Relaxed structures from a DFT study of Ta at the Σ9 (221)[1-10] symmetric tilt grain boundary in bcc Mo

They can include metastable forms and reference structures, such as a clean host or a free molecule. Learned potentials proposed many of the starting structures, and made any amorphous part.

A periodic cell (Mo143Ta), relaxed in r2SCAN with the first 21 atoms held:
144
Lattice="6.6838 6.6838 0 -6.6838 6.6838 0 0 0 25.7116" pbc="T T T"
Mo -2.228 5.874 0.525
Mo 2.228 5.874 0.525
Mo 0 12.558 0.525
Mo 0 4.36 0.55
Mo -2.228 11.044 0.55
Mo 2.228 11.044 0.55
Mo -2.228 2.847 0.97
Mo 2.228 2.847 0.97
Mo 0 9.531 0.97
Mo 0 1.44 1.784
Mo -2.228 8.124 1.784
Mo 2.228 8.124 1.784
Mo -2.228 5.255 23.908
Mo 2.228 5.255 23.908
Mo 0 11.939 23.908
Mo -4.456 6.87 24.622
Mo 0 6.87 24.622
Mo 4.456 6.87 24.622
Mo 0 1.664 24.924
Mo -2.228 8.348 24.924
Mo 2.228 8.348 24.924
Mo -4.455 6.612 2.277
Mo 0 6.611 2.277
Mo 4.456 6.611 2.277
Mo -2.228 5.047 2.836
Mo 2.228 5.047 2.837
Mo 0.001 11.731 2.836
Mo 0.001 3.6 3.249
Mo -2.227 10.284 3.249
Mo 2.229 10.283 3.25
Mo -4.455 8.803 3.803
Mo 0 8.802 3.801
Mo 4.457 8.802 3.801
Mo 0 0.649 4.365
Mo -2.228 7.333 4.365
Mo 2.228 7.332 4.364
Mo -4.455 5.831 4.872
Mo 0 5.83 4.873
Mo 4.457 5.83 4.873
Mo -2.227 4.339 5.387
Mo 2.228 4.337 5.388
Mo -0.001 11.023 5.387
Mo 0.001 2.854 5.916
Mo -2.227 9.538 5.916
Mo 2.229 9.541 5.908
Mo -4.456 8.057 6.439
Mo 0 8.057 6.438
Mo 4.456 8.057 6.439
Mo -2.228 6.563 6.971
Mo 2.229 6.563 6.97
Mo 0.002 13.247 6.971
Mo -4.454 5.081 7.493
Mo 0.001 5.081 7.493
Mo 4.457 5.081 7.493
Mo -2.227 3.588 8.011
Mo 2.229 3.587 8.012
Mo 0.001 10.272 8.011
Mo 0.003 2.114 8.534
Mo -2.229 8.798 8.534
Mo 2.229 8.798 8.527
Mo -4.455 7.297 9.075
Mo -0.006 7.296 9.067
Mo 4.464 7.296 9.067
Mo -2.229 5.821 9.587
Mo 2.229 5.816 9.583
Mo 0.003 12.505 9.587
Mo -0.005 4.339 10.146
Mo -2.221 11.023 10.147
Mo 2.229 11.029 10.15
Mo -2.223 2.862 10.639
Mo 2.229 2.862 10.645
Mo -0.004 9.546 10.639
Mo 2.23 8.124 10.984
Mo 0.006 1.431 11.052
Mo -2.229 8.115 11.052
Mo -0.014 6.5 11.745
Mo 4.473 6.499 11.745
Mo -4.455 6.501 11.758
Mo -2.23 5.027 12.069
Mo 2.229 5.024 12.068
Mo 0.006 11.711 12.069
Mo 0.004 0.796 13.384
Mo -2.205 2.34 13.416
Mo 2.227 2.307 13.403
Mo -2.232 7.48 13.383
Ta 2.228 7.477 13.369
Mo -0.024 9.024 13.416
Mo -0.02 3.819 13.811
Mo -2.213 10.503 13.81
Mo 2.226 10.513 13.809
Mo -2.237 5.235 14.65
Mo 2.226 5.207 14.662
Mo 0.004 11.918 14.65
Mo -4.457 6.743 15.139
Mo -0.008 6.738 15.135
Mo 4.462 6.738 15.136
Mo 0.002 1.626 15.7
Mo -2.234 8.309 15.7
Mo 2.226 8.315 15.735
Mo -2.226 3.077 16.111
Mo 2.227 3.072 16.109
Mo -0.005 9.76 16.111
Mo -4.458 4.559 16.67
Mo -0.007 4.554 16.67
Mo 4.459 4.554 16.67
Mo -2.229 6.028 17.229
Mo 2.225 6.024 17.232
Mo -0.004 12.711 17.23
Mo -4.457 7.526 17.74
Mo -0.006 7.527 17.742
Mo 4.458 7.527 17.742
Mo -0.001 2.338 18.249
Mo -2.231 9.022 18.249
Mo 2.226 9.02 18.247
Mo -2.23 3.822 18.782
Mo 2.226 3.822 18.78
Mo -0.001 10.506 18.782
Mo -4.458 5.304 19.302
Mo -0.002 5.305 19.303
Mo 4.453 5.305 19.303
Mo -0.001 0.114 19.84
Mo -2.23 6.798 19.84
Mo 2.227 6.798 19.838
Mo -4.456 8.281 20.359
Mo 0 8.282 20.357
Mo 4.454 8.282 20.357
Mo -0.002 3.092 20.877
Mo -2.229 9.775 20.877
Mo 2.227 9.777 20.881
Mo -2.229 4.568 21.392
Mo 2.226 4.567 21.393
Mo -0.002 11.252 21.392
Mo -4.457 6.07 21.941
Mo -0.001 6.068 21.941
Mo 4.454 6.068 21.941
Mo -0.002 0.862 22.449
Mo -2.229 7.546 22.449
Mo 2.226 7.545 22.45
Mo -2.229 2.342 23.02
Mo 2.227 2.343 23.016
Mo -0.001 9.026 23.02
Mo -0.002 3.828 23.497
Mo -2.23 10.511 23.497
Mo 2.226 10.511 23.497

A slab (Mo143Ta), relaxed in r2SCAN with the first 21 atoms held:
144
Lattice="6.6838 6.6838 0 -6.6838 6.6838 0 0 0 37.46" pbc="T T F"
Mo -2.228 5.254 17.166
Mo 2.228 5.254 17.166
Mo 0 11.938 17.166
Mo -4.456 6.879 17.912
Mo 0 6.879 17.912
Mo 4.456 6.879 17.912
Mo 0 1.674 18.195
Mo -2.228 8.359 18.195
Mo 2.228 8.358 18.195
Mo 0 4.345 19.529
Mo -2.228 5.859 19.489
Mo 2.228 5.86 19.489
Mo -2.228 11.029 19.529
Mo 2.228 11.029 19.529
Mo 0 12.543 19.489
Mo -2.228 2.831 19.951
Mo 2.228 2.831 19.951
Mo 0 9.515 19.951
Mo 0 1.417 20.765
Mo -2.228 8.102 20.765
Mo 2.228 8.101 20.765
Mo 0 0.929 6.494
Mo -2.228 7.613 6.494
Mo 2.228 7.613 6.494
Mo -2.228 2.35 6.952
Mo 2.228 2.35 6.952
Mo 0 9.034 6.952
Mo 0 3.865 7.424
Mo -2.228 10.549 7.424
Mo 2.228 10.549 7.424
Mo -2.228 5.331 7.859
Mo 2.228 5.331 7.859
Mo 0 12.015 7.859
Mo -4.456 6.792 8.299
Mo 0 6.792 8.299
Mo 4.456 6.792 8.299
Mo 0 1.589 8.869
Mo -2.228 8.273 8.869
Mo 2.228 8.273 8.869
Mo -2.228 3.066 9.407
Mo 2.228 3.066 9.406
Mo 0 9.75 9.407
Mo -4.456 4.557 9.911
Mo 0 4.557 9.911
Mo 4.456 4.557 9.911
Mo -2.228 6.05 10.45
Mo 2.228 6.05 10.45
Mo 0 12.734 10.45
Mo -4.456 7.539 10.977
Mo 0 7.539 10.977
Mo 4.456 7.54 10.977
Mo 0 2.345 11.538
Mo -2.228 9.029 11.538
Mo 2.228 9.029 11.538
Mo -2.228 3.833 12.051
Mo 2.228 3.833 12.051
Mo 0 10.517 12.051
Mo -4.456 5.326 12.56
Mo 0 5.326 12.56
Mo 4.456 5.326 12.56
Mo 0 0.123 13.099
Mo -2.228 6.807 13.099
Mo 2.228 6.807 13.098
Mo -4.456 8.284 13.627
Mo 0 8.284 13.627
Mo 4.456 8.284 13.627
Mo 0 3.094 14.129
Mo -2.228 9.778 14.129
Mo 2.228 9.778 14.129
Mo -2.228 4.568 14.645
Mo 2.228 4.568 14.645
Mo 0 11.252 14.645
Mo -4.456 6.059 15.197
Mo 0 6.059 15.197
Mo 4.456 6.059 15.197
Mo 0 0.858 15.712
Mo -2.228 7.542 15.712
Mo 2.228 7.542 15.712
Mo -2.228 2.339 16.265
Mo 2.228 2.339 16.265
Mo 0 9.023 16.265
Mo 0 3.828 16.748
Mo -2.228 10.512 16.748
Mo 2.228 10.511 16.748
Mo -4.456 6.592 21.264
Mo 0 6.59 21.269
Mo 4.456 6.59 21.269
Mo -2.229 5.026 21.814
Mo 2.228 5.024 21.812
Mo 0.002 11.71 21.814
Mo 0 3.573 22.229
Mo -2.227 10.257 22.23
Mo 2.228 10.258 22.231
Mo -4.456 8.774 22.798
Mo 0 8.777 22.796
Mo 4.456 8.777 22.796
Mo 0.001 0.628 23.35
Mo -2.228 7.312 23.35
Mo 2.228 7.313 23.351
Mo 0.001 5.809 23.848
Mo 4.455 5.809 23.848
Mo -4.456 5.807 23.856
Mo -2.226 4.323 24.361
Mo 2.228 4.325 24.36
Mo -0.001 11.007 24.361
Mo 0 2.847 24.899
Mo -2.227 9.531 24.899
Mo 2.228 9.53 24.898
Mo -4.456 8.044 25.411
Mo -0.001 8.042 25.415
Mo 4.457 8.042 25.415
Mo -2.226 6.55 25.93
Mo 2.228 6.549 25.937
Mo -0.001 13.233 25.93
Mo -4.455 5.064 26.477
Mo 0 5.06 26.484
Mo 4.456 5.06 26.484
Mo -2.23 3.566 27.023
Mo 2.228 3.568 27.017
Mo 0.003 10.25 27.023
Mo 0.006 2.082 27.545
Mo -2.233 8.766 27.545
Mo 2.228 8.756 27.545
Mo -4.456 7.264 28.068
Mo -0.006 7.264 28.067
Mo 4.463 7.264 28.067
Mo -2.223 5.802 28.597
Mo 2.229 5.79 28.599
Mo -0.004 12.485 28.597
Mo 0 4.316 29.165
Mo -2.227 11 29.164
Ta 2.228 10.977 29.226
Mo -2.184 2.825 29.622
Mo 2.228 2.87 29.605
Mo -0.043 9.509 29.621
Mo 0.011 1.39 30.047
Mo -2.238 8.074 30.047
Mo 2.228 8.055 30.044
Mo 0.013 6.552 30.525
Mo 4.443 6.552 30.525
Mo -4.456 6.631 30.553
Mo -2.228 5.144 30.963
Mo 2.228 5.118 30.978
Mo 0.001 11.828 30.963

A slab (Mo143Ta), relaxed in r2SCAN with the first 21 atoms held:
144
Lattice="6.6838 6.6838 0 -6.6838 6.6838 0 0 0 37.46" pbc="T T F"
Mo -2.228 5.254 17.166
Mo 2.228 5.254 17.166
Mo 0 11.938 17.166
Mo -4.456 6.879 17.912
Mo 0 6.879 17.912
Mo 4.456 6.879 17.912
Mo 0 1.674 18.195
Mo -2.228 8.359 18.195
Mo 2.228 8.358 18.195
Mo 0 4.345 19.529
Mo -2.228 5.859 19.489
Mo 2.228 5.86 19.489
Mo -2.228 11.029 19.529
Mo 2.228 11.029 19.529
Mo 0 12.543 19.489
Mo -2.228 2.831 19.951
Mo 2.228 2.831 19.951
Mo 0 9.515 19.951
Mo 0 1.417 20.765
Mo -2.228 8.102 20.765
Mo 2.228 8.101 20.765
Mo 0 0.932 6.494
Mo -2.228 7.616 6.494
Mo 2.228 7.616 6.494
Mo -2.228 2.353 6.952
Mo 2.228 2.353 6.952
Mo 0 9.037 6.952
Mo 0 3.868 7.424
Mo -2.228 10.552 7.424
Mo 2.228 10.552 7.424
Mo -2.228 5.334 7.859
Mo 2.228 5.334 7.859
Mo 0 12.018 7.859
Mo -4.456 6.795 8.299
Mo 0 6.795 8.299
Mo 4.456 6.795 8.299
Mo 0 1.591 8.869
Mo -2.228 8.275 8.869
Mo 2.228 8.275 8.869
Mo -2.228 3.069 9.407
Mo 2.228 3.069 9.407
Mo 0 9.752 9.407
Mo -4.456 4.559 9.911
Mo 0 4.559 9.911
Mo 4.456 4.56 9.911
Mo -2.228 6.052 10.45
Mo 2.228 6.052 10.45
Mo 0 12.736 10.45
Mo -4.456 7.542 10.978
Mo 0 7.542 10.978
Mo 4.456 7.542 10.978
Mo 0 2.347 11.538
Mo -2.228 9.031 11.538
Mo 2.228 9.03 11.538
Mo -2.228 3.835 12.051
Mo 2.228 3.835 12.051
Mo 0 10.519 12.051
Mo -4.456 5.328 12.56
Mo 0 5.328 12.56
Mo 4.456 5.328 12.56
Mo 0 0.125 13.099
Mo -2.228 6.809 13.099
Mo 2.228 6.809 13.098
Mo -4.456 8.286 13.627
Mo 0 8.286 13.627
Mo 4.456 8.286 13.627
Mo 0 3.095 14.129
Mo -2.228 9.779 14.129
Mo 2.228 9.779 14.129
Mo -2.228 4.569 14.645
Mo 2.228 4.569 14.645
Mo 0 11.253 14.644
Mo -4.456 6.06 15.197
Mo 0 6.06 15.197
Mo 4.456 6.06 15.197
Mo 0 0.859 15.712
Mo -2.228 7.543 15.712
Mo 2.228 7.543 15.712
Mo -2.228 2.339 16.265
Mo 2.228 2.339 16.265
Mo 0 9.023 16.265
Mo 0 3.828 16.748
Mo -2.228 10.512 16.748
Mo 2.228 10.512 16.748
Mo -4.455 6.59 21.267
Mo 0.001 6.591 21.269
Mo 4.456 6.59 21.267
Mo -2.227 5.025 21.812
Mo 2.23 5.025 21.812
Mo 0.001 11.709 21.814
Mo 0.001 3.574 22.231
Mo -2.225 10.258 22.23
Mo 2.228 10.258 22.23
Mo -4.456 8.778 22.798
Mo 0.001 8.778 22.799
Mo 4.458 8.778 22.798
Mo 0.002 0.627 23.348
Mo -2.229 7.312 23.348
Mo 2.233 7.312 23.348
Mo -4.455 5.809 23.848
Mo 0.002 5.809 23.844
Mo 4.459 5.809 23.848
Mo -2.231 4.324 24.359
Mo 2.236 4.324 24.359
Mo 0.002 11.01 24.364
Mo 0.002 2.852 24.906
Mo -2.227 9.533 24.9
Mo 2.232 9.533 24.9
Mo -4.457 8.043 25.414
Mo 0.003 8.047 25.401
Mo 4.462 8.043 25.414
Mo -2.228 6.545 25.933
Mo 2.234 6.545 25.933
Mo 0.003 13.236 25.934
Mo 0.003 5.04 26.468
Mo -4.455 5.064 26.487
Mo 4.461 5.064 26.487
Mo -2.228 3.564 27.024
Mo 2.235 3.564 27.024
Mo 0.003 10.261 27.024
Mo -2.244 8.779 27.549
Mo 2.251 8.778 27.549
Mo 0.003 2.077 27.559
Mo -4.456 7.27 28.07
Ta 0.003 7.275 28.057
Mo 4.463 7.269 28.07
Mo -2.236 5.784 28.608
Mo 2.243 5.784 28.608
Mo 0.004 12.48 28.603
Mo 0.004 4.318 29.172
Mo -2.228 11.003 29.177
Mo 2.236 11.003 29.177
Mo -2.22 2.854 29.62
Mo 2.227 2.854 29.62
Mo 0.004 9.547 29.622
Mo -2.221 8.067 30.047
Mo 2.229 8.067 30.047
Mo 0.004 1.392 30.055
Mo -4.456 6.565 30.524
Mo 4.464 6.565 30.524
Mo 0.004 6.535 30.567
Mo -2.206 5.125 30.987
Mo 2.214 5.125 30.987
Mo 0.004 11.827 30.977

A slab (Mo143Ta), relaxed in r2SCAN with the first 21 atoms held:
144
Lattice="6.6838 6.6838 0 -6.6838 6.6838 0 0 0 37.46" pbc="T T F"
Mo -2.228 5.254 17.166
Mo 2.228 5.254 17.166
Mo 0 11.938 17.166
Mo -4.456 6.879 17.912
Mo 0 6.879 17.912
Mo 4.456 6.879 17.912
Mo 0 1.674 18.195
Mo -2.228 8.359 18.195
Mo 2.228 8.358 18.195
Mo 0 4.345 19.529
Mo -2.228 5.859 19.489
Mo 2.228 5.86 19.489
Mo -2.228 11.029 19.529
Mo 2.228 11.029 19.529
Mo 0 12.543 19.489
Mo -2.228 2.831 19.951
Mo 2.228 2.831 19.951
Mo 0 9.515 19.951
Mo 0 1.417 20.765
Mo -2.228 8.102 20.765
Mo 2.228 8.101 20.765
Mo 0 0.927 6.495
Mo -2.228 7.611 6.495
Mo 2.228 7.611 6.495
Mo -2.228 2.349 6.952
Mo 2.228 2.349 6.952
Mo 0 9.032 6.952
Mo 0 3.863 7.425
Mo -2.228 10.547 7.425
Mo 2.228 10.547 7.425
Mo -2.228 5.329 7.859
Mo 2.228 5.329 7.859
Mo 0 12.013 7.859
Mo -4.456 6.791 8.3
Mo 0 6.79 8.3
Mo 4.456 6.791 8.3
Mo 0 1.587 8.869
Mo -2.228 8.271 8.869
Mo 2.228 8.271 8.869
Mo -2.228 3.065 9.407
Mo 2.228 3.065 9.407
Mo 0 9.748 9.407
Mo -4.456 4.556 9.911
Mo 0 4.556 9.911
Mo 4.456 4.556 9.911
Mo -2.228 6.049 10.451
Mo 2.228 6.049 10.451
Mo 0 12.732 10.451
Mo -4.456 7.538 10.978
Mo 0 7.538 10.978
Mo 4.456 7.538 10.978
Mo 0 2.343 11.539
Mo -2.228 9.027 11.539
Mo 2.228 9.027 11.539
Mo -2.228 3.832 12.051
Mo 2.228 3.832 12.051
Mo 0 10.516 12.051
Mo -4.456 5.325 12.56
Mo 0 5.325 12.56
Mo 4.456 5.325 12.56
Mo 0 0.122 13.099
Mo -2.228 6.806 13.099
Mo 2.228 6.806 13.099
Mo -4.456 8.283 13.627
Mo 0 8.283 13.627
Mo 4.456 8.283 13.627
Mo 0 3.094 14.129
Mo -2.228 9.777 14.129
Mo 2.228 9.777 14.13
Mo -2.228 4.567 14.645
Mo 2.228 4.567 14.645
Mo 0 11.251 14.645
Mo -4.456 6.059 15.197
Mo 0 6.059 15.197
Mo 4.456 6.059 15.197
Mo 0 0.858 15.712
Mo -2.228 7.542 15.712
Mo 2.228 7.541 15.712
Mo -2.228 2.339 16.265
Mo 2.228 2.339 16.265
Mo 0 9.022 16.265
Mo 0 3.827 16.748
Mo -2.228 10.511 16.748
Mo 2.228 10.511 16.749
Mo -4.455 6.591 21.269
Mo 0 6.591 21.269
Mo 4.456 6.59 21.269
Mo -2.228 5.024 21.812
Mo 2.228 5.024 21.812
Mo 0 11.708 21.812
Mo 0 3.575 22.23
Mo -2.228 10.258 22.231
Mo 2.228 10.257 22.231
Mo -4.456 8.777 22.796
Mo 0 8.777 22.797
Mo 4.456 8.777 22.796
Mo 0 0.63 23.349
Mo -2.227 7.313 23.35
Mo 2.227 7.312 23.35
Mo -4.455 5.808 23.847
Mo 0 5.807 23.846
Mo 4.455 5.809 23.847
Mo -2.225 4.324 24.362
Mo 2.225 4.324 24.362
Mo 0 11.007 24.36
Mo 0 2.847 24.901
Mo -2.233 9.53 24.898
Mo 2.233 9.53 24.898
Mo -4.454 8.042 25.415
Mo 0 8.044 25.42
Mo 4.454 8.042 25.415
Mo -2.225 6.548 25.932
Mo 2.225 6.548 25.932
Mo 0 13.236 25.923
Mo -4.447 5.056 26.482
Mo 0 5.063 26.491
Mo 4.447 5.056 26.482
Mo -2.225 3.57 27.02
Mo 2.225 3.571 27.02
Mo 0 10.233 27
Mo 0 2.087 27.56
Mo -2.231 8.759 27.559
Mo 2.231 8.759 27.559
Mo -4.442 7.283 28.064
Mo 0 7.266 28.069
Mo 4.442 7.282 28.064
Mo -2.228 5.794 28.605
Mo 2.228 5.794 28.605
Ta 0 12.476 28.574
Mo 0 4.322 29.175
Mo -2.239 10.986 29.173
Mo 2.239 10.986 29.173
Mo -2.23 2.857 29.613
Mo 2.23 2.857 29.613
Mo 0 9.54 29.615
Mo 0 1.396 30.068
Mo -2.224 8.068 30.057
Mo 2.224 8.068 30.057
Mo -4.469 6.556 30.521
Mo 0 6.564 30.523
Mo 4.468 6.556 30.521
Mo -2.229 5.134 30.977
Mo 2.228 5.135 30.977
Mo -0.001 11.782 31.025

A slab (Mo143Ta), relaxed in r2SCAN with the first 21 atoms held:
144
Lattice="6.6838 6.6838 0 -6.6838 6.6838 0 0 0 37.46" pbc="T T F"
Mo -2.228 5.254 17.166
Mo 2.228 5.254 17.166
Mo 0 11.938 17.166
Mo -4.456 6.879 17.912
Mo 0 6.879 17.912
Mo 4.456 6.879 17.912
Mo 0 1.674 18.195
Mo -2.228 8.359 18.195
Mo 2.228 8.358 18.195
Mo 0 4.345 19.529
Mo -2.228 5.859 19.489
Mo 2.228 5.86 19.489
Mo -2.228 11.029 19.529
Mo 2.228 11.029 19.529
Mo 0 12.543 19.489
Mo -2.228 2.831 19.951
Mo 2.228 2.831 19.951
Mo 0 9.515 19.951
Mo 0 1.417 20.765
Mo -2.228 8.102 20.765
Mo 2.228 8.101 20.765
Mo 0.018 0.926 6.496
Mo -2.248 7.61 6.496
Mo 2.227 7.645 6.498
Mo -2.202 2.345 6.936
Mo 2.227 2.354 6.949
Mo -0.028 9.029 6.936
Ta 2.227 10.569 7.315
Mo 0.003 3.869 7.417
Mo -2.233 10.553 7.417
Mo -2.2 5.348 7.872
Mo 2.227 5.322 7.861
Mo -0.03 12.032 7.872
Mo -4.457 6.797 8.309
Mo 0 6.796 8.295
Mo 4.454 6.796 8.295
Mo 0.004 1.596 8.875
Mo -2.234 8.28 8.875
Mo 2.227 8.278 8.874
Mo -2.241 3.075 9.392
Mo 2.227 3.076 9.405
Mo 0.011 9.759 9.393
Mo -4.457 4.565 9.921
Mo 0.004 4.56 9.916
Mo 4.45 4.56 9.916
Mo 2.227 6.058 10.445
Mo -2.225 6.056 10.455
Mo -0.005 12.74 10.455
Mo -4.457 7.548 10.983
Mo -0.004 7.546 10.979
Mo 4.458 7.546 10.979
Mo -0.003 2.352 11.535
Mo -2.227 9.035 11.535
Mo 2.227 9.032 11.54
Mo -2.227 3.837 12.051
Mo 2.227 3.836 12.056
Mo -0.002 10.521 12.051
Mo -4.457 5.329 12.551
Mo 0.002 5.332 12.558
Mo 4.452 5.332 12.558
Mo 0 0.126 13.1
Mo -2.23 6.81 13.1
Mo 2.227 6.812 13.097
Mo -4.456 8.287 13.626
Mo -0.001 8.288 13.626
Mo 4.456 8.288 13.626
Mo -0.002 3.097 14.131
Mo -2.227 9.781 14.131
Mo 2.227 9.781 14.128
Mo -2.229 4.572 14.641
Mo 2.228 4.571 14.646
Mo 0 11.256 14.641
Mo -4.456 6.064 15.201
Mo 0 6.062 15.198
Mo 4.455 6.062 15.198
Mo 0 0.861 15.712
Mo -2.229 7.545 15.712
Mo 2.228 7.544 15.711
Mo -2.229 2.34 16.268
Mo 2.228 2.341 16.268
Mo 0.001 9.024 16.268
Mo -0.001 3.829 16.748
Mo -2.227 10.513 16.748
Mo 2.228 10.513 16.748
Mo -4.455 6.591 21.269
Mo 0.001 6.591 21.269
Mo 4.457 6.591 21.269
Mo -2.226 5.025 21.813
Mo 2.229 5.025 21.813
Mo 0.002 11.709 21.813
Mo 0.002 3.574 22.23
Mo -2.226 10.258 22.23
Mo 2.23 10.258 22.231
Mo -4.454 8.778 22.796
Mo 0.002 8.778 22.796
Mo 4.457 8.778 22.796
Mo 0.002 0.629 23.349
Mo -2.226 7.313 23.349
Mo 2.23 7.313 23.349
Mo -4.453 5.811 23.847
Mo 0.002 5.811 23.847
Mo 4.458 5.811 23.847
Mo -2.225 4.326 24.363
Mo 2.231 4.326 24.363
Mo 0.003 11.01 24.363
Mo 0.003 2.849 24.899
Mo -2.225 9.533 24.899
Mo 2.231 9.533 24.899
Mo -4.453 8.042 25.413
Mo 0.003 8.042 25.413
Mo 4.459 8.042 25.413
Mo -2.225 6.55 25.931
Mo 2.231 6.55 25.931
Mo 0.003 13.234 25.931
Mo -4.452 5.061 26.486
Mo 0.004 5.061 26.486
Mo 4.459 5.061 26.486
Mo -2.224 3.571 27.018
Mo 2.232 3.571 27.018
Mo 0.004 10.255 27.018
Mo 0.004 2.082 27.55
Mo -2.224 8.766 27.55
Mo 2.232 8.766 27.55
Mo -4.452 7.272 28.061
Mo 0.004 7.271 28.061
Mo 4.46 7.271 28.061
Mo -2.224 5.796 28.596
Mo 2.232 5.796 28.596
Mo 0.004 12.479 28.596
Mo 0.004 4.314 29.167
Mo -2.224 10.998 29.167
Mo 2.232 10.998 29.167
Mo -2.224 2.857 29.606
Mo 2.232 2.857 29.606
Mo 0.004 9.54 29.606
Mo 0.004 1.39 30.042
Mo -2.223 8.073 30.042
Mo 2.232 8.073 30.042
Mo -4.451 6.562 30.512
Mo 0.005 6.563 30.512
Mo 4.461 6.562 30.512
Mo -2.223 5.135 30.968
Mo 2.233 5.135 30.968
Mo 0.005 11.819 30.968

A slab (Mo143Ta), relaxed in r2SCAN with the first 21 atoms held:
144
Lattice="6.6838 6.6838 0 -6.6838 6.6838 0 0 0 37.46" pbc="T T F"
Mo -2.228 5.254 17.166
Mo 2.228 5.254 17.166
Mo 0 11.938 17.166
Mo -4.456 6.879 17.912
Mo 0 6.879 17.912
Mo 4.456 6.879 17.912
Mo 0 1.674 18.195
Mo -2.228 8.359 18.195
Mo 2.228 8.358 18.195
Mo 0 4.345 19.529
Mo -2.228 5.859 19.489
Mo 2.228 5.86 19.489
Mo -2.228 11.029 19.529
Mo 2.228 11.029 19.529
Mo 0 12.543 19.489
Mo -2.228 2.831 19.951
Mo 2.228 2.831 19.951
Mo 0 9.515 19.951
Mo 0 1.417 20.765
Mo -2.228 8.102 20.765
Mo 2.228 8.101 20.765
Mo 0 0.93 6.494
Mo -2.228 7.614 6.494
Mo 2.228 7.614 6.494
Mo -2.228 2.351 6.952
Mo 2.228 2.351 6.952
Mo 0 9.035 6.952
Mo 0 3.866 7.424
Mo -2.228 10.55 7.424
Mo 2.228 10.55 7.424
Mo -2.228 5.332 7.859
Mo 2.228 5.332 7.859
Mo 0 12.016 7.859
Mo -4.456 6.793 8.299
Mo 0 6.793 8.299
Mo 4.456 6.793 8.299
Mo 0 1.589 8.868
Mo -2.228 8.273 8.868
Mo 2.228 8.273 8.868
Mo -2.228 3.067 9.406
Mo 2.228 3.067 9.406
Mo 0 9.751 9.406
Mo -4.456 4.558 9.911
Mo 0 4.558 9.911
Mo 4.456 4.558 9.911
Mo -2.228 6.051 10.45
Mo 2.228 6.051 10.45
Mo 0 12.734 10.45
Mo -4.456 7.54 10.977
Mo 0 7.54 10.977
Mo 4.456 7.54 10.977
Mo 0 2.345 11.538
Mo -2.228 9.029 11.538
Mo 2.228 9.029 11.538
Mo -2.228 3.834 12.051
Mo 2.228 3.834 12.051
Mo 0 10.518 12.051
Mo -4.456 5.326 12.56
Mo 0 5.326 12.56
Mo 4.456 5.327 12.56
Mo 0 0.124 13.099
Mo -2.228 6.807 13.099
Mo 2.228 6.807 13.099
Mo -4.456 8.285 13.627
Mo 0 8.285 13.627
Mo 4.456 8.284 13.627
Mo 0 3.094 14.129
Mo -2.228 9.778 14.129
Mo 2.228 9.778 14.129
Mo -2.228 4.568 14.645
Mo 2.228 4.568 14.645
Mo 0 11.252 14.645
Mo -4.456 6.059 15.197
Mo 0 6.06 15.197
Mo 4.456 6.06 15.197
Mo 0 0.858 15.712
Mo -2.228 7.542 15.712
Mo 2.228 7.542 15.712
Mo -2.228 2.339 16.265
Mo 2.228 2.338 16.265
Mo 0 9.023 16.265
Mo 0 3.828 16.749
Mo -2.228 10.512 16.749
Mo 2.228 10.511 16.749
Mo -4.455 6.589 21.271
Mo 0 6.591 21.27
Mo 4.457 6.591 21.27
Mo -2.228 5.024 21.811
Mo 2.229 5.025 21.811
Mo 0.001 11.708 21.811
Mo 0.001 3.574 22.232
Mo -2.227 10.258 22.232
Mo 2.229 10.257 22.232
Mo -4.455 8.777 22.793
Mo 0.001 8.777 22.796
Mo 4.457 8.777 22.796
Mo 2.229 7.312 23.35
Mo 0.001 0.629 23.352
Mo -2.227 7.313 23.352
Mo -4.455 5.809 23.849
Mo 0 5.808 23.846
Mo 4.458 5.808 23.846
Mo -2.227 4.325 24.364
Mo 2.229 4.323 24.364
Mo 0.001 11.009 24.364
Mo 0.002 2.845 24.898
Mo -2.228 9.529 24.898
Mo 2.229 9.531 24.9
Mo -4.454 8.038 25.421
Mo 0.003 8.042 25.415
Mo 4.455 8.042 25.415
Mo -2.225 6.547 25.932
Mo 2.229 6.547 25.929
Mo 0.001 13.231 25.932
Mo -4.454 5.059 26.485
Mo 0 5.06 26.487
Mo 4.459 5.06 26.487
Mo -2.223 3.568 27.013
Mo 2.23 3.571 27.008
Mo -0.002 10.252 27.013
Mo 0.002 2.08 27.55
Mo -2.226 8.764 27.55
Mo 2.23 8.768 27.553
Mo -4.454 7.272 28.055
Mo 0 7.268 28.059
Mo 4.46 7.268 28.059
Mo -2.236 5.792 28.61
Mo 2.23 5.797 28.595
Mo 0.012 12.476 28.61
Mo 0.015 4.311 29.155
Mo -2.239 10.995 29.155
Mo 2.23 10.99 29.157
Mo -2.227 2.849 29.597
Mo 2.23 2.855 29.607
Mo 0.003 9.533 29.597
Mo -0.004 1.394 30.048
Mo -2.22 8.078 30.048
Mo 2.23 8.061 30.047
Mo 0.004 6.557 30.514
Mo 4.456 6.557 30.514
Ta -4.454 6.589 30.607
Mo -2.159 5.092 30.971
Mo 2.23 5.136 30.974
Mo -0.065 11.775 30.972
